Relaxed crystal structures

Mo4N3 (Imm2), relaxed in r2SCAN:
{"group": "Imm2", "cell": {"a": 4.232, "b": 8.347, "c": 4.338}, "sites": [["Mo", "2a", 0, 0, 0.51], ["Mo", "2b", 0, 0.5, 0.5585], ["Mo", "4d", 0, 0.2418, 0.9914], ["N", "2b", 0, 0.5, 0.072], ["N", "4d", 0, 0.2537, 0.4893]]}

Mo4N3 (C2/m), relaxed in r2SCAN:
{"group": "C2/m", "cell": {"a": 10.148, "b": 2.913, "c": 5.257, "beta": 102.14}, "sites": [["Mo", "4i", 0.1177, 0, 0.3405], ["Mo", "4i", 0.3927, 0, 0.1048], ["N", "4i", 0.7558, 0, 0.2465], ["N", "2d", 0, 0.5, 0.5]]}
